Relaxed structures: F-43m AlSb(100) on I-42m Cu2CdGeTe4(001)

2 cells of AlSb(100) on 1 of Cu2CdGeTe4(001), with [001] along [100]; the film is strained by −0.2% and −0.2% in the plane and +0.3% along its normal. The learned potential PET-MAD placed the film on the substrate, for up to three pairs of terminations. DFT then relaxed up to 6 Å on each side of the interface, with the rest of the substrate held and the rest of the film rigid, and the same atoms of each slab alone.

The interface (16 Al, 4 Cd, 8 Cu, 4 Ge, 16 Sb and 16 Te atoms), relaxed in r2SCAN+rVV10:
64
Lattice="6.1527 0 0 0 6.1527 0 0 0 60.48" pbc="T T F"
Cu 3.08 0.031 7.308
Te 4.927 1.585 7.349
Te 1.264 4.595 7.35
Cd 3.074 3.067 8.924
Ge 6.15 6.15 9.039
Te 1.471 1.457 10.649
Te 4.674 4.692 10.647
Cu 3.076 0 11.982
Cu 0 3.076 11.982
Te 4.527 1.626 13.322
Te 1.626 4.527 13.322
Cd 0 0 14.966
Ge 3.076 3.076 14.966
Te 1.626 1.626 16.61
Te 4.527 4.527 16.61
Cu 3.076 0 17.95
Cu 0 3.076 17.95
Te 4.702 1.45 19.291
Te 1.45 4.702 19.291
Ge 0 0 20.935
Cd 3.076 3.076 20.935
Te 1.45 1.45 22.579
Te 4.702 4.702 22.579
Cu 3.076 0 23.919
Cu 0 3.076 23.919
Te 4.525 1.637 25.257
Te 1.633 4.507 25.256
Cd 6.151 6.144 26.842
Ge 3.076 3.068 26.949
Te 1.54 1.594 28.576
Te 4.612 4.537 28.577
Cu 6.15 3.063 29.999
Al 3.074 6.139 30.175
Sb 4.719 1.568 31.451
Sb 1.43 4.556 31.451
Al 3.073 3.06 32.952
Al 6.149 6.136 33.03
Sb 1.547 1.535 34.538
Sb 4.598 4.585 34.538
Al 6.15 3.061 36.075
Al 3.073 6.137 36.075
Sb 4.612 1.522 37.622
Sb 1.535 4.599 37.622
Al 3.073 3.061 39.168
Al 6.15 6.137 39.168
Sb 1.535 1.522 40.714
Sb 4.612 4.599 40.714
Al 6.15 3.061 42.26
Al 3.073 6.137 42.26
Sb 4.612 1.522 43.806
Sb 1.535 4.599 43.806
Al 3.073 3.061 45.353
Al 6.15 6.137 45.353
Sb 1.535 1.522 46.899
Sb 4.612 4.599 46.899
Al 6.15 3.061 48.445
Al 3.073 6.137 48.445
Sb 4.638 1.552 49.992
Sb 1.509 4.572 49.983
Al 3.06 3.058 51.585
Al 6.143 6.121 51.582
Al 6.135 3.021 52.435
Sb 1.733 1.305 53.167
Sb 4.419 4.774 53.174

The strained slab of F-43m AlSb(100) alone (16 Al and 16 Sb atoms), relaxed in r2SCAN+rVV10:
32
Lattice="6.1527 0 0 0 6.1527 0 0 0 35.84" pbc="T T F"
Sb 4.827 1.74 6.976
Sb 1.312 4.377 6.977
Al 3.065 6.138 7.346
Al 3.069 3.058 8.613
Al 6.144 6.132 8.613
Sb 1.54 1.509 10.196
Sb 4.6 4.601 10.199
Al 6.145 3.052 11.738
Al 3.068 6.128 11.738
Sb 4.607 1.514 13.284
Sb 1.53 4.59 13.284
Al 3.068 3.052 14.83
Al 6.145 6.128 14.83
Sb 1.53 1.514 16.376
Sb 4.607 4.59 16.376
Al 6.145 3.052 17.922
Al 3.068 6.128 17.922
Sb 4.607 1.514 19.469
Sb 1.53 4.59 19.469
Al 3.068 3.052 21.015
Al 6.145 6.128 21.015
Sb 1.53 1.514 22.561
Sb 4.607 4.59 22.561
Al 6.145 3.052 24.107
Al 3.068 6.128 24.107
Sb 1.504 4.563 25.646
Sb 4.633 1.543 25.654
Al 3.055 3.05 27.247
Al 6.138 6.112 27.244
Al 6.13 3.013 28.097
Sb 1.728 1.297 28.829
Sb 4.414 4.766 28.837

The interface (16 Al, 4 Cd, 8 Cu, 4 Ge, 16 Sb and 16 Te atoms), relaxed in r2SCAN+rVV10:
64
Lattice="6.1527 0 0 0 6.1527 0 0 0 61.44" pbc="T T F"
Cu 3.08 0.031 6.841
Te 4.927 1.585 6.882
Te 1.264 4.595 6.884
Cd 3.074 3.067 8.457
Ge 6.15 6.15 8.573
Te 1.471 1.457 10.183
Te 4.674 4.692 10.18
Cu 3.076 0 11.515
Cu 0 3.076 11.515
Te 4.527 1.626 12.855
Te 1.626 4.527 12.855
Cd 0 0 14.499
Ge 3.076 3.076 14.499
Te 1.626 1.626 16.143
Te 4.527 4.527 16.143
Cu 3.076 0 17.484
Cu 0 3.076 17.484
Te 4.702 1.45 18.824
Te 1.45 4.702 18.824
Ge 0 0 20.468
Cd 3.076 3.076 20.468
Te 1.45 1.45 22.112
Te 4.702 4.702 22.112
Cu 3.076 0 23.453
Cu 0 3.076 23.453
Te 1.594 4.583 24.759
Te 4.533 1.606 24.856
Ge 2.775 2.854 26.435
Cd 6.003 5.998 26.512
Te 4.703 3.912 28.149
Te 1.825 0.948 28.323
Cu 5.975 2.076 29.495
Sb 2.917 5.075 30.06
Al 4.782 0.781 31.16
Al 1.13 3.202 31.178
Sb 2.94 1.968 32.718
Sb 6.038 5.084 32.671
Al 4.481 3.554 34.23
Al 1.431 0.419 34.258
Sb 6.032 1.985 35.788
Sb 2.955 5.061 35.788
Al 4.493 0.447 37.335
Al 1.417 3.523 37.335
Sb 2.955 1.985 38.881
Sb 6.032 5.061 38.881
Al 1.417 0.447 40.427
Al 4.493 3.523 40.427
Sb 6.032 1.985 41.973
Sb 2.955 5.061 41.973
Al 4.493 0.447 43.519
Al 1.417 3.523 43.519
Sb 2.955 1.985 45.066
Sb 6.032 5.061 45.066
Al 1.417 0.447 46.612
Al 4.493 3.523 46.612
Sb 6.032 1.985 48.158
Sb 2.955 5.061 48.158
Al 4.473 0.434 49.702
Al 1.427 3.54 49.69
Sb 2.959 2.006 51.254
Sb 6.048 5.072 51.253
Al 0.985 0.906 52.655
Al 4.946 3.098 52.656
Sb 5.941 1.9 54.667

The strained slab of F-43m AlSb(100) alone (16 Al and 16 Sb atoms), relaxed in r2SCAN+rVV10:
32
Lattice="6.1527 0 0 0 6.1527 0 0 0 38.4" pbc="T T F"
Sb 2.882 5.261 6.501
Al 4.086 0.088 8.495
Al 1.903 4.058 8.495
Sb 3.005 2.082 9.912
Sb 6.062 5.141 9.912
Al 1.434 0.558 11.469
Al 4.534 3.611 11.486
Sb 6.061 2.084 13.016
Sb 2.985 5.16 13.016
Al 4.523 0.546 14.563
Al 1.447 3.622 14.563
Sb 2.985 2.084 16.109
Sb 6.061 5.16 16.109
Al 1.447 0.546 17.655
Al 4.523 3.622 17.655
Sb 6.061 2.084 19.201
Sb 2.985 5.16 19.201
Al 4.523 0.546 20.747
Al 1.447 3.622 20.747
Sb 2.985 2.084 22.294
Sb 6.061 5.16 22.294
Al 1.447 0.546 23.84
Al 4.523 3.622 23.84
Sb 6.061 2.084 25.386
Sb 2.985 5.16 25.386
Al 4.503 0.533 26.93
Al 1.457 3.639 26.918
Sb 2.989 2.106 28.482
Sb 6.078 5.171 28.481
Al 1.015 1.005 29.883
Al 4.976 3.198 29.884
Sb 5.971 2 31.895
